Relaxed structures: Ti2Cr2C3

In Ti2Cr2C3, every Cr atom was replaced by Mo, Ru or W. Each began in the structure of Ti2Cr2C3, and the atoms and the lattice relaxed within its symmetry.

Ti2Cr2C3 (C2/m), relaxed in HSE06:
{"group": "C2/m", "cell": {"a": 10.049, "b": 2.948, "c": 5.054, "beta": 108.26}, "sites": [["C", "2a", 0, 0, 0], ["C", "4i", 0.2424, 0, 0.7418], ["Cr", "4i", 0.1528, 0, 0.3399], ["Ti", "4i", 0.1144, 0.5, 0.8542]]}

Ti2Cr2C3 (C2/m), relaxed in HISS:
{"group": "C2/m", "cell": {"a": 10.014, "b": 2.941, "c": 5.011, "beta": 108.03}, "sites": [["C", "2a", 0, 0, 0], ["C", "4i", 0.2427, 0, 0.7403], ["Cr", "4i", 0.1528, 0, 0.3379], ["Ti", "4i", 0.1135, 0.5, 0.853]]}

Ti2Mo2C3 (C2/m), relaxed in PBEsol:
{"group": "C2/m", "cell": {"a": 9.989, "b": 3.025, "c": 5.236, "beta": 101.31}, "sites": [["C", "2a", 0, 0, 0], ["C", "4i", 0.2499, 0, 0.7541], ["Mo", "4i", 0.1326, 0, 0.3638], ["Ti", "4i", 0.1251, 0.5, 0.8769]]}

Ti2Mo2C3 (C2/m), relaxed in HISS:
{"group": "C2/m", "cell": {"a": 9.979, "b": 3.007, "c": 5.223, "beta": 101.63}, "sites": [["C", "2a", 0, 0, 0], ["C", "4i", 0.2498, 0.5, 0.2448], ["Mo", "4i", 0.1325, 0, 0.3626], ["Ti", "4i", 0.1258, 0.5, 0.8764]]}

Ti2Ru2C3 (C2/m), relaxed in PBEsol:
{"group": "C2/m", "cell": {"a": 9.969, "b": 3.084, "c": 5.204, "beta": 104.55}, "sites": [["C", "2a", 0, 0, 0], ["C", "4i", 0.2413, 0, 0.7481], ["Ru", "4i", 0.151, 0, 0.3467], ["Ti", "4i", 0.1187, 0.5, 0.8705]]}

Ti2Ru2C3 (C2/m), relaxed in HISS:
{"group": "C2/m", "cell": {"a": 9.949, "b": 3.051, "c": 5.233, "beta": 105.16}, "sites": [["C", "2a", 0, 0, 0], ["C", "4i", 0.2393, 0, 0.7477], ["Ru", "4i", 0.1535, 0, 0.351], ["Ti", "4i", 0.1176, 0.5, 0.8717]]}

Ti2W2C3 (C2/m), relaxed in HSE06:
{"group": "C2/m", "cell": {"a": 10.028, "b": 3.015, "c": 5.229, "beta": 101.23}, "sites": [["C", "2a", 0, 0, 0], ["C", "4i", 0.2487, 0.5, 0.2459], ["Ti", "4i", 0.1267, 0.5, 0.8751], ["W", "4i", 0.1287, 0, 0.3654]]}

Ti2W2C3 (C2/m), relaxed in HISS:
{"group": "C2/m", "cell": {"a": 10.009, "b": 2.996, "c": 5.209, "beta": 101.28}, "sites": [["C", "2a", 0, 0, 0], ["C", "4i", 0.2486, 0.5, 0.2456], ["Ti", "4i", 0.1271, 0.5, 0.8751], ["W", "4i", 0.128, 0, 0.3658]]}

Ti2Mo2C3 (C2/m), held on the lattice of Ti2Cr2C3, relaxed in r2SCAN:
{"group": "C2/m", "cell": {"a": 10.121, "b": 2.972, "c": 5.082, "beta": 107.91}, "sites": [["C", "2a", 0, 0, 0], ["C", "4i", 0.2487, 0, 0.7696], ["Mo", "4i", 0.1389, 0, 0.356], ["Ti", "4i", 0.1191, 0.5, 0.8522]]}

Ti2Mo2C3 (C2/m), held on the lattice of Ti2Cr2C3, relaxed in PBEsol:
{"group": "C2/m", "cell": {"a": 10.044, "b": 2.945, "c": 5.054, "beta": 107.65}, "sites": [["C", "2a", 0, 0, 0], ["C", "4i", 0.2489, 0, 0.7694], ["Mo", "4i", 0.1382, 0, 0.3572], ["Ti", "4i", 0.1191, 0.5, 0.8524]]}

Ti2Mo2C3 (C2/m), held on the lattice of Ti2Cr2C3, relaxed in HISS:
{"group": "C2/m", "cell": {"a": 10.014, "b": 2.941, "c": 5.007, "beta": 107.92}, "sites": [["C", "2a", 0, 0, 0], ["C", "4i", 0.2494, 0, 0.7713], ["Mo", "4i", 0.1391, 0, 0.3569], ["Ti", "4i", 0.1191, 0.5, 0.8534]]}
